Relaxed structures from a DFT study of gaseous GeMe3(OtBu); name: (tert-butoxy)trimethylgermane

They can include metastable forms and fragments. An ion may have rearranged or come apart. Learned potentials proposed many of the starting structures.

The neutral form of GeMe3(OtBu) (7 C, 1 Ge, 18 H and 1 O atoms, singlet), relaxed in ωB97X-D3(BJ):
27
pbc="F F F"
Ge 0.726 -1.185 -0.165
C 1.846 -0.716 -1.691
H 2.322 -1.624 -2.093
H 2.639 -0.021 -1.375
H 1.266 -0.244 -2.496
C 1.723 -2.254 1.112
H 1.092 -2.495 1.98
H 2.067 -3.193 0.653
H 2.601 -1.694 1.467
C -0.876 -2.129 -0.757
H -1.523 -2.373 0.099
H -0.576 -3.071 -1.243
H -1.457 -1.542 -1.483
C -0.55 1.673 -0.999
C -0.592 1.305 0.488
C -0.172 2.51 1.334
C -2.001 0.85 0.887
O 0.345 0.275 0.797
H -0.866 0.826 -1.629
H -1.228 2.514 -1.211
H 0.469 1.966 -1.294
H -0.17 2.236 2.4
H -0.859 3.359 1.188
H 0.846 2.827 1.06
H -2.009 0.545 1.944
H -2.327 -0.006 0.277
H -2.733 1.663 0.751

The cation of GeMe3(OtBu) (7 C, 1 Ge, 18 H and 1 O atoms, charge +1, doublet), relaxed in ωB97X-D3(BJ):
27
pbc="F F F"
Ge 0.771 -1.367 -0.277
C 1.906 -0.602 -1.635
H 2.556 -1.409 -2.008
H 2.553 0.181 -1.213
H 1.332 -0.196 -2.479
C 1.673 -2.285 1.147
H 0.98 -2.51 1.969
H 2.076 -3.236 0.762
H 2.51 -1.684 1.53
C -0.886 -2.166 -0.861
H -1.537 -2.393 -0.005
H -0.629 -3.119 -1.351
H -1.425 -1.545 -1.589
C -0.649 1.619 -1.046
C -0.56 1.316 0.444
C -0.077 2.499 1.293
C -1.985 0.852 1.001
O 0.196 0.207 0.757
H -1.022 0.758 -1.619
H -1.338 2.46 -1.21
H 0.339 1.91 -1.432
H -0.037 2.23 2.358
H -0.763 3.348 1.16
H 0.927 2.802 0.962
H -1.917 0.594 2.065
H -2.364 0.005 0.416
H -2.631 1.731 0.862

The neutral form of GeMe2(OtBu) (6 C, 1 Ge, 15 H and 1 O atoms, doublet), relaxed in ωB97X-D3(BJ):
23
pbc="F F F"
Ge 1.401 -0.832 -0.339
C 2.177 -0.985 -2.127
H 2.306 0.028 -2.54
H 3.157 -1.483 -2.085
H 1.512 -1.553 -2.792
C 2.597 0.227 0.812
H 3.614 -0.19 0.762
H 2.267 0.239 1.859
H 2.615 1.261 0.43
C -2.009 -1.118 0.15
C -1.224 0.197 0.208
C -2.07 1.35 -0.333
C -0.783 0.492 1.646
O -0.095 0.103 -0.664
H -2.3 -1.337 -0.888
H -2.92 -1.066 0.768
H -1.389 -1.951 0.519
H -2.989 1.481 0.261
H -2.352 1.151 -1.378
H -1.495 2.289 -0.305
H -1.658 0.643 2.298
H -0.163 1.401 1.678
H -0.198 -0.346 2.058

The cation of GeMe2(OtBu) (6 C, 1 Ge, 15 H and 1 O atoms, charge +1, singlet), relaxed in ωB97X-D3(BJ):
23
pbc="F F F"
Ge -0.277 1.606 -0.077
C -0.267 3.042 -1.326
H -1.298 3.409 -1.457
H 0.341 3.871 -0.931
H 0.132 2.694 -2.288
C -0.694 1.772 1.781
H -1.229 0.887 2.149
H 0.251 1.874 2.338
H -1.297 2.679 1.935
C 1.204 -1.181 0.948
C 0.275 -1.227 -0.261
C -1.128 -1.703 0.098
C 0.875 -2.044 -1.398
O 0.158 0.142 -0.82
H 2.176 -0.744 0.675
H 0.767 -0.609 1.781
H 1.385 -2.201 1.318
H -1.091 -2.743 0.455
H -1.571 -1.095 0.903
H -1.786 -1.667 -0.783
H 1.866 -1.656 -1.675
H 0.223 -2.014 -2.282
H 0.987 -3.092 -1.083

The anion of GeMe2(OtBu) (6 C, 1 Ge, 15 H and 1 O atoms, charge -1, singlet), relaxed in ωB97X-D3(BJ):
23
pbc="F F F"
Ge 1.382 -1.122 -0.133
C 2.138 -1.004 -2.004
H 2.151 0.047 -2.346
H 3.172 -1.396 -2.021
H 1.537 -1.596 -2.715
C 2.644 0.264 0.66
H 3.681 -0.119 0.637
H 2.393 0.494 1.711
H 2.599 1.201 0.075
C -2.025 -1.102 0.091
C -1.192 0.187 0.223
C -2.007 1.374 -0.319
C -0.864 0.435 1.708
O -0.025 0.111 -0.547
H -2.269 -1.276 -0.97
H -2.967 -1.045 0.668
H -1.435 -1.961 0.447
H -2.96 1.504 0.226
H -2.226 1.213 -1.387
H -1.416 2.3 -0.23
H -1.779 0.554 2.316
H -0.25 1.346 1.804
H -0.281 -0.41 2.109
